Relaxed structures from a DFT study of interstitial N in HfO2 (P21/c); at a 3-fold site of O

They can include metastable forms, forms that only their symmetry keeps from distorting, and reference structures, such as a clean host or a free molecule. Many lattices were held, and may come from another functional. Learned potentials proposed many of the starting structures, and made any amorphous part.

A supercell with the defect (32 Hf, 1 N and 64 O atoms, charge -1), relaxed in r2SCAN:
97
Lattice="1.7293 0 -10.4475 9.3624 0 5.2101 -5.1136 -10.3633 0.0068" pbc="T T T"
Hf 0.403 -2.368 -9.354
O -1.793 -8.078 -9.172
Hf -2.499 -10.171 -8.877
O -0.672 -5.878 -8.684
O 4.277 -1.035 -8.526
O 1.045 -9.045 -7.941
O 1.067 -3.828 -7.938
O 1.545 -6.529 -7.71
O 1.523 -1.344 -7.713
O -1.758 -9.562 -6.986
O 3.362 -4.312 -7.033
Hf -0.022 -5.381 -6.758
Hf 5.089 -5.398 -6.766
Hf 5.094 -0.248 -6.742
Hf 2.186 -7.992 -6.313
Hf 2.194 -2.808 -6.303
Hf 7.302 -2.804 -6.325
O -1.181 -6.919 -6.079
O 3.899 -6.908 -6.043
O 3.903 -1.727 -5.987
O 5.73 -3.89 -5.352
O 0.622 -9.106 -5.333
O 5.686 -9.117 -5.331
O 0.62 -3.92 -5.328
O 6.162 -6.355 -5.165
O 1.107 -6.435 -5.105
O 1.102 -1.261 -5.116
O 6.227 -1.244 -5.117
O -2.165 -8.639 -4.47
O 2.932 -8.628 -4.409
O 2.936 -3.473 -4.412
O 8.02 -3.407 -4.414
Hf -0.457 -7.559 -4.15
Hf 4.678 -7.554 -4.152
Hf -0.459 -2.373 -4.131
Hf 4.659 -2.376 -4.133
Hf -3.349 -10.127 -3.713
Hf 1.761 -10.132 -3.7
Hf 1.755 -4.968 -3.693
Hf 6.883 -4.949 -3.719
O -1.632 -6.056 -3.418
O 3.473 -6.061 -3.418
O 3.471 -0.885 -3.42
O 8.593 -0.856 -3.43
O 0.199 -9.015 -2.738
O 5.258 -9.034 -2.696
O 0.182 -3.848 -2.714
O 5.305 -3.843 -2.727
O 0.675 -6.51 -2.488
O 5.799 -6.5 -2.528
O 0.682 -1.334 -2.501
O 5.786 -1.325 -2.499
O -2.543 -9.417 -1.949
O 2.494 -9.5 -1.796
O 2.512 -4.3 -1.815
O 7.599 -4.316 -1.794
Hf -0.901 -5.41 -1.509
Hf 4.231 -5.402 -1.538
Hf 4.214 -0.2 -1.541
Hf 9.332 -0.212 -1.528
Hf 1.336 -7.981 -1.081
Hf 6.452 -7.999 -1.135
Hf 1.317 -2.812 -1.083
Hf 6.428 -2.805 -1.083
Hf -3.784 -8.043 -1.01
O -2.113 -6.875 -0.771
O 3.056 -6.893 -0.798
O 3.017 -1.682 -0.788
O 8.15 -1.728 -0.815
O -0.176 -9.109 -0.132
O 4.871 -9.102 -0.109
O -0.258 -3.932 -0.107
O 4.867 -3.937 -0.119
O 0.224 -6.453 0.119
O 5.383 -6.444 0.083
O 0.235 -1.268 0.115
O 5.344 -1.261 0.114
N -2.754 -9.128 0.52
O 2.093 -8.636 0.82
O 2.074 -3.506 0.775
O 7.176 -3.456 0.812
Hf -1.387 -7.579 1.086
Hf 3.813 -7.552 1.094
Hf 3.776 -2.382 1.089
Hf 0.893 -10.136 1.517
Hf 0.875 -4.983 1.526
Hf 6 -4.98 1.518
O 2.604 -6.059 1.799
O 7.729 -0.864 1.787
O 4.439 -9.04 2.513
O 4.437 -3.852 2.49
O 4.931 -6.52 2.691
O 4.94 -1.338 2.714
O 1.63 -9.504 3.42
O 6.744 -4.319 3.416
Hf 8.471 -0.219 3.685
O 7.298 -1.729 4.398

A supercell with the defect (32 Hf, 1 N and 64 O atoms, charge -1), relaxed in HSE06:
97
Lattice="1.7293 0 -10.4475 9.3624 0 5.2101 -5.1136 -10.3633 0.0068" pbc="T T T"
Hf 0.399 -2.367 -9.354
O -1.786 -8.084 -9.203
Hf -2.492 -10.17 -8.881
O -0.683 -5.892 -8.666
O 4.272 -1.042 -8.516
O 1.057 -9.045 -7.948
O 1.077 -3.83 -7.946
O 1.536 -6.525 -7.701
O 1.514 -1.341 -7.707
O -1.745 -9.542 -7.008
O 3.373 -4.296 -7.05
Hf -0.026 -5.381 -6.757
Hf 5.086 -5.399 -6.764
Hf 5.089 -0.247 -6.743
Hf 2.19 -7.992 -6.313
Hf 2.199 -2.809 -6.305
Hf 7.307 -2.804 -6.324
O -1.192 -6.903 -6.061
O 3.888 -6.893 -6.025
O 3.891 -1.709 -5.971
O 5.74 -3.885 -5.359
O 0.632 -9.104 -5.34
O 5.697 -9.114 -5.34
O 0.631 -3.918 -5.336
O 6.148 -6.352 -5.154
O 1.095 -6.436 -5.095
O 1.092 -1.262 -5.11
O 6.215 -1.245 -5.109
O -2.155 -8.656 -4.485
O 2.943 -8.645 -4.426
O 2.946 -3.489 -4.431
O 8.031 -3.423 -4.432
Hf 4.675 -7.554 -4.153
Hf -0.462 -7.559 -4.15
Hf -0.463 -2.372 -4.132
Hf 4.654 -2.375 -4.133
Hf -3.345 -10.128 -3.713
Hf 1.764 -10.131 -3.7
Hf 1.76 -4.968 -3.693
Hf 6.885 -4.946 -3.717
O -1.641 -6.07 -3.403
O 3.463 -6.077 -3.401
O 3.46 -0.901 -3.402
O 8.582 -0.873 -3.412
O 0.208 -9.018 -2.745
O 5.268 -9.038 -2.702
O 0.193 -3.851 -2.722
O 5.314 -3.844 -2.734
O 0.665 -6.51 -2.48
O 5.79 -6.501 -2.52
O 0.67 -1.335 -2.494
O 5.774 -1.323 -2.49
O -2.536 -9.409 -1.96
O 2.504 -9.484 -1.813
O 2.521 -4.287 -1.831
O 7.608 -4.298 -1.809
Hf -0.904 -5.411 -1.509
Hf 4.227 -5.404 -1.537
Hf 4.208 -0.203 -1.539
Hf 9.329 -0.213 -1.529
Hf 1.34 -7.983 -1.08
Hf 6.454 -8.001 -1.133
Hf 1.322 -2.813 -1.084
Hf 6.431 -2.805 -1.082
Hf -3.774 -8.047 -1.012
O -2.118 -6.867 -0.76
O 3.045 -6.878 -0.781
O 3.01 -1.673 -0.773
O 8.139 -1.71 -0.797
O -0.165 -9.111 -0.139
O 4.881 -9.102 -0.115
O -0.247 -3.932 -0.115
O 4.878 -3.937 -0.126
O 0.214 -6.455 0.127
O 5.372 -6.446 0.091
O 0.225 -1.271 0.121
O 5.332 -1.264 0.124
N -2.753 -9.124 0.519
O 2.103 -8.652 0.803
O 2.082 -3.519 0.76
O 7.185 -3.471 0.796
Hf -1.39 -7.578 1.086
Hf 3.808 -7.551 1.095
Hf 3.771 -2.382 1.09
Hf 0.897 -10.136 1.517
Hf 0.88 -4.983 1.527
Hf 6.004 -4.98 1.519
O 2.595 -6.074 1.816
O 7.718 -0.88 1.804
O 4.45 -9.043 2.505
O 4.448 -3.853 2.483
O 4.92 -6.517 2.698
O 4.929 -1.335 2.724
O 1.641 -9.488 3.403
O 6.754 -4.305 3.402
Hf 8.467 -0.219 3.684
O 7.287 -1.711 4.417

A supercell with the defect (32 Hf, 1 N and 64 O atoms, charge -1), relaxed in PBEsol:
97
Lattice="1.7293 0 -10.4475 9.3624 0 5.2101 -5.1136 -10.3633 0.0068" pbc="T T T"
Hf 0.405 -2.364 -9.354
O -1.793 -8.073 -9.191
Hf -2.505 -10.166 -8.879
O -0.676 -5.878 -8.681
O 4.277 -1.032 -8.529
O 1.048 -9.044 -7.937
O 1.066 -3.827 -7.936
O 1.544 -6.53 -7.713
O 1.525 -1.344 -7.715
O -1.751 -9.553 -6.994
O 3.363 -4.314 -7.034
Hf -0.02 -5.386 -6.757
Hf 5.09 -5.402 -6.767
Hf 5.097 -0.25 -6.745
Hf 2.184 -7.997 -6.313
Hf 2.192 -2.813 -6.304
Hf 7.3 -2.809 -6.326
O -1.185 -6.916 -6.073
O 3.898 -6.91 -6.042
O 3.9 -1.725 -5.988
O 0.621 -9.107 -5.33
O 5.687 -9.121 -5.327
O 0.621 -3.921 -5.326
O 5.73 -3.891 -5.35
O 6.16 -6.353 -5.165
O 1.107 -6.434 -5.107
O 1.102 -1.26 -5.118
O 6.227 -1.244 -5.12
O -2.163 -8.64 -4.469
O 2.934 -8.627 -4.41
O 2.939 -3.472 -4.414
O 8.023 -3.407 -4.416
Hf 4.681 -7.55 -4.151
Hf -0.455 -7.553 -4.149
Hf -0.457 -2.369 -4.131
Hf 4.662 -2.37 -4.133
Hf -3.352 -10.123 -3.712
Hf 1.759 -10.128 -3.701
Hf 1.754 -4.963 -3.694
Hf 6.879 -4.943 -3.718
O -1.634 -6.056 -3.416
O 3.471 -6.061 -3.417
O 3.469 -0.884 -3.419
O 8.592 -0.856 -3.429
O 0.199 -9.015 -2.734
O 5.257 -9.033 -2.693
O 0.183 -3.848 -2.712
O 5.305 -3.842 -2.725
O 0.675 -6.512 -2.491
O 5.799 -6.502 -2.529
O 0.681 -1.336 -2.504
O 5.786 -1.326 -2.502
O -2.543 -9.421 -1.944
O 2.496 -9.501 -1.797
O 2.513 -4.303 -1.815
O 7.601 -4.316 -1.796
Hf -0.898 -5.414 -1.51
Hf 4.233 -5.408 -1.537
Hf 4.216 -0.206 -1.539
Hf 9.334 -0.217 -1.527
Hf 1.334 -7.987 -1.082
Hf 6.448 -8.004 -1.133
Hf 1.316 -2.817 -1.084
Hf 6.426 -2.81 -1.084
Hf -3.784 -8.047 -1.005
O -2.115 -6.874 -0.77
O 3.054 -6.895 -0.797
O 3.017 -1.686 -0.788
O 8.148 -1.729 -0.814
O -0.178 -9.11 -0.129
O 4.871 -9.103 -0.107
O -0.257 -3.934 -0.106
O 4.868 -3.94 -0.117
O 0.224 -6.453 0.117
O 5.381 -6.444 0.082
O 0.235 -1.269 0.111
O 5.344 -1.26 0.112
N -2.749 -9.125 0.53
O 2.094 -8.636 0.818
O 2.075 -3.505 0.775
O 7.178 -3.456 0.81
Hf -1.382 -7.572 1.086
Hf 3.814 -7.548 1.095
Hf 3.779 -2.377 1.089
Hf 0.891 -10.131 1.517
Hf 0.872 -4.978 1.525
Hf 5.997 -4.976 1.518
O 2.602 -6.059 1.799
O 7.727 -0.864 1.788
O 4.44 -9.038 2.516
O 4.437 -3.851 2.492
O 4.931 -6.52 2.691
O 4.94 -1.339 2.712
O 1.633 -9.505 3.419
O 6.747 -4.318 3.414
Hf 8.474 -0.225 3.685
O 7.296 -1.729 4.4

A supercell with the defect (32 Hf, 1 N and 64 O atoms, charge -1), relaxed in RPBE:
97
Lattice="1.7293 0 -10.4475 9.3624 0 5.2101 -5.1136 -10.3633 0.0068" pbc="T T T"
Hf 0.405 -2.369 -9.354
O -1.794 -8.07 -9.11
Hf -2.507 -10.17 -8.87
O -0.646 -5.843 -8.724
O 4.287 -1.015 -8.545
O 1.028 -9.046 -7.931
O 1.054 -3.825 -7.927
O 1.559 -6.538 -7.724
O 1.532 -1.353 -7.72
O 3.337 -4.352 -6.998
O -1.79 -9.607 -6.935
Hf -0.015 -5.383 -6.761
Hf 5.092 -5.399 -6.771
Hf 5.096 -0.248 -6.742
Hf 2.182 -7.993 -6.312
Hf 2.191 -2.81 -6.3
Hf 7.297 -2.804 -6.324
O -1.156 -6.953 -6.115
O 3.924 -6.946 -6.079
O 3.93 -1.772 -6.02
O 0.606 -9.111 -5.323
O 5.675 -9.121 -5.318
O 0.604 -3.927 -5.318
O 5.717 -3.902 -5.342
O 6.182 -6.358 -5.178
O 1.123 -6.43 -5.118
O 1.118 -1.257 -5.124
O 6.243 -1.24 -5.128
O -2.189 -8.598 -4.437
O 2.909 -8.591 -4.374
O 2.912 -3.436 -4.374
O 7.992 -3.367 -4.377
Hf -0.452 -7.556 -4.153
Hf 4.68 -7.552 -4.152
Hf -0.455 -2.372 -4.132
Hf 4.665 -2.378 -4.134
Hf -3.351 -10.125 -3.715
Hf 1.758 -10.132 -3.699
Hf 1.749 -4.966 -3.692
Hf 6.883 -4.954 -3.72
O -1.61 -6.019 -3.452
O 3.493 -6.024 -3.455
O 3.498 -0.848 -3.46
O 8.618 -0.818 -3.466
O 0.185 -9.009 -2.728
O 5.238 -9.028 -2.686
O 0.165 -3.84 -2.703
O 5.293 -3.84 -2.717
O 0.689 -6.513 -2.5
O 5.808 -6.499 -2.537
O 0.7 -1.333 -2.51
O 5.804 -1.33 -2.51
O -2.557 -9.439 -1.925
O 2.469 -9.538 -1.76
O 7.578 -4.357 -1.762
O 2.49 -4.331 -1.783
Hf -0.899 -5.408 -1.51
Hf 4.234 -5.401 -1.539
Hf 4.222 -0.199 -1.544
Hf 9.335 -0.214 -1.527
Hf 1.333 -7.98 -1.081
Hf 6.451 -7.997 -1.137
Hf 1.313 -2.81 -1.081
Hf 6.427 -2.808 -1.085
Hf -3.794 -8.044 -1.013
O 8.175 -1.767 -0.852
O -2.101 -6.896 -0.799
O 3.078 -6.928 -0.835
O 3.035 -1.705 -0.818
O -0.192 -9.108 -0.123
O 4.855 -9.106 -0.1
O -0.274 -3.935 -0.097
O 4.852 -3.939 -0.111
O 0.24 -6.45 0.106
O 5.399 -6.438 0.071
O 0.248 -1.263 0.107
O 5.36 -1.254 0.101
N -2.763 -9.115 0.533
O 2.056 -3.478 0.803
O 7.153 -3.42 0.844
O 2.07 -8.601 0.854
Hf -1.383 -7.578 1.082
Hf 3.818 -7.551 1.091
Hf 3.782 -2.379 1.086
Hf 0.89 -10.135 1.518
Hf 0.871 -4.983 1.525
Hf 5.996 -4.978 1.517
O 2.627 -6.024 1.762
O 7.753 -0.828 1.752
O 4.425 -9.033 2.525
O 4.421 -3.847 2.499
O 4.948 -6.524 2.681
O 4.957 -1.342 2.701
O 6.722 -4.348 3.447
O 1.608 -9.54 3.455
Hf 8.475 -0.221 3.686
O 7.321 -1.766 4.363
